Relaxed surfaces of WVC (P21212)

Miller indices refer to the conventional cell with roughly a = 5.1 Å, b = 4.6 Å, c = 5.9 Å. A slab's termination, or an adsorbate's site, needn't be the most stable one. Unless it was free, the lattice is the bulk crystal's, which may come from another functional.

A (111) slab (16 C, 16 V and 16 W atoms), relaxed in r2SCAN with the first 20 atoms held:
48
Lattice="6.8933 0 0 3.081 6.8286 0 0 0 26.3245" pbc="T T F"
V 6.391 2.853 11.115
C 1.54 2.833 11.348
C 3.081 6.11 11.267
V 3.583 2.641 11.48
W 1.401 0.809 11.859
C 4.987 3.995 12.022
C 3.447 0.719 12.102
W 5.493 0.552 12.3
W 6.422 5.435 12.518
W 3.552 5.141 13.026
V 8.373 3.369 13.299
V 5.414 3.073 13.809
V 3.31 1.133 14.079
C 6.893 4.39 14.232
C 5.353 1.113 14.312
V 0.502 0.921 14.444
W 8.294 5.917 14.823
C 1.906 2.275 14.986
C 3.447 5.827 15.066
W 5.493 5.661 15.265
V 7.565 6.795 7.608
C 3.078 1.146 8.162
V 4.836 6.409 8.191
C 4.666 4.434 8.267
V 2.689 4.584 8.429
V 6.625 4.318 8.678
C 6.583 2.363 8.97
W 4.528 2.497 8.966
C 8.075 5.678 9.077
W 1.701 2.246 9.334
W 6.449 0.342 9.524
W 3.575 0.035 10.077
V 4.547 5.075 10.357
V 8.497 4.787 10.838
W 3.325 3.731 15.496
W 7.366 3.422 15.993
V 5.266 1.611 16.259
V 2.323 1.323 16.799
V 3.319 6.262 17.071
C 3.826 2.685 17.163
V 7.39 6.029 17.409
C 5.339 6.253 17.408
W 5.254 4.218 17.695
W 2.401 3.91 18.064
C 5.755 0.441 18.155
W 7.102 2.048 18.243
C 7.273 4.148 18.191
W 4.321 1.695 18.748

A (111) slab (32 C, 32 V and 32 W atoms), relaxed in r2SCAN with the first 38 atoms held:
96
Lattice="7.4914 0 0 1.8215 12.5667 0 0 0 26.5971" pbc="T T F"
C 4.001 5.988 11.267
C 7.873 6.044 11.348
C 5.038 12.328 11.348
C 8.658 12.271 11.267
V 1.046 4.104 11.48
V 5.703 10.387 11.48
W 5.97 5.339 11.859
W 3.135 11.622 11.859
C 2.858 3.381 12.022
C 7.514 9.664 12.022
C 6.729 3.437 12.102
C 3.894 9.721 12.102
W 7.419 1.504 12.3
W 4.584 7.787 12.3
W 4.761 2.665 12.518
W 1.926 8.948 12.518
W 3.311 5.16 13.026
W 7.968 11.443 13.026
V 3.68 0.037 13.299
V 8.336 6.32 13.299
V 2.193 2.613 13.809
V 6.849 8.896 13.809
V 7.051 3.732 14.079
V 4.216 10.015 14.079
C 4.001 1.805 14.232
C 8.658 8.089 14.232
C 0.381 1.862 14.312
C 5.038 8.145 14.312
V 5.703 6.205 14.444
V 2.868 12.488 14.444
W 5.97 1.157 14.823
W 3.135 7.44 14.823
C 7.514 5.481 14.986
C 4.679 11.765 14.986
C 3.894 5.538 15.066
C 8.551 11.822 15.066
W 4.584 3.605 15.265
W 1.749 9.888 15.265
V 6.487 2.192 7.617
C 6.986 3.966 8.154
V 2.245 10.808 8.233
C 3.125 3.865 8.268
V 4.998 4.499 8.255
C 7.836 10.104 8.255
C 4.137 10.281 8.273
V 2.408 5.737 8.511
V 7.149 11.97 8.457
V 3.85 2.036 8.67
V 8.469 8.272 8.805
C 6.623 7.549 8.948
W 5.956 9.509 8.949
C 2.048 1.274 8.97
W 1.312 3.188 8.963
C 2.864 7.553 8.984
C 5.686 1.248 9.075
W 7.38 5.664 9.343
W 4.623 11.99 9.342
W 0.157 0.544 9.525
W 4.746 6.859 9.564
W 3.344 9.294 10.004
W 6.173 3.037 10.071
V 3.664 4.225 10.357
V 8.297 10.516 10.351
V 5.038 0.518 10.843
V 2.176 6.745 10.855
V 2.417 1.645 11.114
V 7.084 7.945 11.092
W 1.933 4.781 15.492
W 6.589 11.073 15.496
W 3.315 0.977 15.991
W 7.962 7.264 15.997
V 5.476 8.435 16.242
V 0.798 2.145 16.252
V 6.848 4.707 16.768
V 3.976 11 16.793
V 4.204 5.867 17.075
V 8.874 12.103 17.07
C 1.168 3.881 17.181
C 5.842 10.173 17.16
C 5.008 3.98 17.322
V 2.854 8.301 17.409
C 2.222 10.265 17.41
V 5.705 2.018 17.464
W 3.127 3.201 17.7
W 7.821 9.494 17.704
W 1.718 5.692 18.073
C 4.6 7.551 18.133
W 6.364 11.982 18.056
W 1.942 0.611 18.224
C 7.434 1.195 18.164
C 3.921 1.351 18.216
C 8.581 7.625 18.192
W 6.584 6.911 18.34
W 7.915 3.052 18.805
W 5.164 9.338 18.765
V 5.897 4.52 19.011

A (001) slab (8 C, 8 V and 8 W atoms), relaxed in r2SCAN:
24
Lattice="4.6085 0 0 0 5.1264 0 0 0 25.2094" pbc="T T F"
C 0 2.563 7.351
V 3.385 1.053 7.638
V 1.223 4.074 7.638
C 0 0 8.792
W 1.214 1.674 8.844
W 3.395 3.452 8.844
W 3.497 0.851 10.444
W 1.111 4.275 10.444
C 2.304 2.563 10.474
V 1.099 1.673 11.829
V 3.509 3.453 11.829
C 2.304 0 11.935
C 0 2.563 13.274
V 3.404 0.89 13.381
V 1.205 4.236 13.381
C 0 0 14.736
W 1.193 1.712 14.766
W 3.415 3.415 14.766
W 3.518 0.889 16.365
C 2.304 2.563 16.418
W 1.091 4.237 16.365
V 1.081 1.511 17.572
V 3.527 3.616 17.572
C 2.304 0 17.859

A (210) slab (20 C, 20 V and 20 W atoms), relaxed in r2SCAN with the first 24 atoms held:
60
Lattice="5.9062 0 0 0 10.5466 0 0 0 25.0767" pbc="T T F"
W 0.787 1.408 10.516
V 3.724 1.495 10.528
V 2.182 6.67 10.473
W 5.119 6.726 10.541
C 5.075 0 10.73
C 3.625 5.273 10.73
W 5.119 3.821 10.919
W 0.787 9.139 10.944
V 3.724 9.051 10.932
V 2.182 3.877 10.987
C 2.282 2.014 11.85
C 0.831 7.287 11.85
V 2.182 0.151 12.713
W 5.119 0.207 12.781
W 0.787 5.435 12.756
V 3.724 5.523 12.768
C 5.075 4.027 12.97
C 3.625 9.301 12.97
V 3.724 2.532 13.172
W 0.787 2.62 13.184
W 5.119 7.848 13.159
V 2.182 7.904 13.227
C 0.831 0.768 14.09
C 2.282 6.041 14.09
C 0.788 9.843 7.529
C 2.331 4.5 7.556
C 3.612 1.192 8.26
V 2.297 2.75 8.327
C 5.169 6.466 8.25
W 0.656 8.05 8.382
W 4.997 2.699 8.572
V 3.861 7.965 8.612
W 0.849 5.147 8.691
V 3.808 5.051 8.678
W 5.08 10.331 8.687
V 2.169 10.403 8.722
C 0.84 3.292 9.588
C 2.266 8.549 9.591
V 2.18 4.19 14.966
W 5.147 4.235 15.032
W 0.788 9.476 14.988
V 3.697 9.552 14.999
C 3.641 2.802 15.213
C 5.08 8.085 15.219
W 5.167 1.359 15.442
W 0.782 6.661 15.431
V 2.19 1.416 15.46
V 3.67 6.601 15.457
C 0.843 4.778 16.37
C 2.254 10.077 16.351
W 0.8 2.871 17.125
V 2.231 8.148 17.052
V 3.783 3.046 17.191
W 5.092 8.326 17.2
V 3.788 0.123 17.397
W 5.075 5.401 17.447
W 0.628 0.062 17.486
V 2.353 5.388 17.482
C 5.127 1.628 17.715
C 3.662 6.908 17.708

A (112) slab (20 C, 20 V and 20 W atoms), relaxed in r2SCAN with the first 24 atoms held:
60
Lattice="6.8933 0 0 -0.7314 9.048 0 0 0 25.9059" pbc="T T F"
C 3.447 0.543 10.847
C 1.54 2.787 10.827
V 3.583 2.563 10.889
W -0.26 7.014 10.931
W 5.493 0.32 10.98
V 1.601 4.804 10.994
C 4.987 3.664 11.844
C 3.081 5.909 11.824
V 1.48 2.655 12.846
W 6.422 4.862 12.785
V 3.31 0.286 12.851
W 4.482 7.159 12.884
C 5.353 0.191 13.064
C -0.366 6.994 13.084
V -0.229 9.014 13.126
V 5.414 2.207 13.231
W 3.552 4.417 13.168
W 1.68 6.772 13.217
C 1.906 1.068 14.081
C 0 3.313 14.062
W 3.341 2.266 15.022
V 5.292 0.058 15.083
W 1.401 4.562 15.121
V -0.502 6.738 15.088
C 4.179 8.81 7.591
W 6.285 0.985 8.377
C 6.567 3.063 8.351
C 4.643 5.312 8.439
V 0.772 7.941 8.492
W 4.49 3.237 8.591
W 3.488 0.591 8.688
V 2.663 5.292 8.679
W 1.675 2.901 8.806
V -0.31 5.036 8.831
V 4.662 7.337 8.79
C 1.152 6.264 9.537
C 6.146 8.494 9.579
W 2.601 7.47 10.547
V 6.354 2.927 10.571
V 4.545 5.241 10.613
W 1.385 0.7 10.697
C 3.45 4.406 15.317
V 3.588 6.423 15.327
C 1.54 6.639 15.309
W 0.475 1.823 15.42
W 5.502 4.155 15.45
V 1.575 8.653 15.51
C 3.848 0.709 16.319
C 5.004 7.567 16.317
W 5.278 1.994 17.283
V 3.321 4.087 17.271
V 1.58 6.521 17.331
W -0.417 8.687 17.318
W 2.42 1.699 17.503
V 0.502 3.826 17.49
W 3.54 8.229 17.539
C 5.342 4.053 17.644
V 5.429 6.073 17.581
C 0.39 1.778 17.726
C 0.035 6.976 18.314

A (210) slab (40 C, 40 V and 40 W atoms), relaxed in r2SCAN:
120
Lattice="10.5466 0 0 0 11.8124 0 0 0 25.9401" pbc="T T F"
C 4.494 3.572 7.55
C 9.821 5.128 7.523
C 6.443 0.732 8.226
C 6.419 6.695 8.238
C 1.145 8.232 8.232
C 1.145 2.233 8.25
V 2.756 3.487 8.412
W 8.032 5.303 8.389
V 2.642 9.572 8.409
W 2.62 0.79 8.507
W 2.704 6.884 8.534
W 7.992 11.149 8.472
V 7.963 2.05 8.586
V 7.904 8.028 8.581
V 5.029 2.096 8.66
V 10.382 3.735 8.704
W 5.105 5.074 8.66
W 10.318 6.746 8.678
W 10.253 0.823 8.751
V 5.01 8.044 8.757
W 5.181 10.997 8.835
V 10.441 9.618 8.903
C 3.238 5.098 9.529
C 8.508 3.658 9.576
C 8.526 9.554 9.634
C 3.288 10.967 9.626
W 6.705 0.742 10.504
V 1.46 2.21 10.52
V 6.61 3.726 10.46
W 1.375 5.134 10.497
W 6.693 6.665 10.513
V 1.465 8.142 10.478
V 6.642 9.635 10.512
W 1.389 11.029 10.532
C 10.506 0.837 10.73
C 5.251 2.266 10.712
C 10.526 6.756 10.71
C 5.255 8.182 10.736
W 3.818 0.779 10.91
V 9.04 2.221 10.948
V 3.847 3.731 10.94
W 9.113 5.128 10.946
W 3.817 6.671 10.911
V 9.057 8.117 10.952
V 3.874 9.638 11.016
W 9.126 11.032 10.986
C 2.013 3.624 11.832
C 7.275 5.088 11.846
C 2.021 9.531 11.866
C 7.278 10.995 11.887
V 0.167 3.721 12.693
W 5.434 5.125 12.737
V 0.178 9.626 12.729
W 0.217 0.805 12.786
V 5.526 2.173 12.751
W 0.211 6.709 12.766
V 5.538 8.085 12.761
W 5.432 11.032 12.786
C 4.026 0.845 12.969
C 9.296 2.293 12.968
C 4.029 6.751 12.971
C 9.305 8.2 12.973
W 7.844 0.803 13.174
V 2.517 2.179 13.179
V 7.877 3.72 13.211
W 2.622 5.125 13.154
W 7.838 6.711 13.154
V 2.529 8.079 13.189
V 7.888 9.627 13.247
W 2.621 11.031 13.203
C 6.034 3.625 14.074
C 0.777 5.089 14.053
C 6.041 9.531 14.108
C 0.779 10.995 14.094
V 4.181 3.732 14.924
W 4.237 0.764 15.029
V 9.545 2.211 14.988
W 9.475 5.126 14.954
W 4.237 6.686 15.03
V 9.561 8.127 14.992
V 4.208 9.637 15
W 9.488 11.035 14.994
C 8.075 0.85 15.23
C 2.8 2.276 15.204
C 8.095 6.743 15.21
C 2.804 8.172 15.228
W 1.362 0.759 15.427
V 1.413 3.728 15.428
W 6.666 5.122 15.409
W 1.35 6.648 15.436
V 6.595 8.116 15.42
W 6.679 11.04 15.443
V 6.59 2.236 15.462
V 1.445 9.632 15.48
C 10.076 3.648 16.307
C 4.767 5.061 16.314
C 10.093 9.564 16.365
C 4.817 11.004 16.411
V 8.16 3.712 17.038
W 2.874 5.091 17.105
V 3.045 2.137 17.183
W 8.348 6.729 17.189
V 8.219 9.641 17.236
W 8.283 0.84 17.262
V 3.026 8.002 17.28
W 2.95 10.98 17.281
W 5.351 0.977 17.406
V 0.151 2.122 17.359
W 5.435 6.696 17.433
V 0.092 7.957 17.354
V 5.413 3.666 17.531
W 0.063 5.243 17.468
V 5.299 9.394 17.528
W 0.023 11.209 17.551
C 1.636 0.789 17.702
C 6.91 2.325 17.708
C 1.612 6.638 17.714
C 6.91 8.139 17.69
C 3.561 9.478 18.39
C 8.781 11.034 18.417
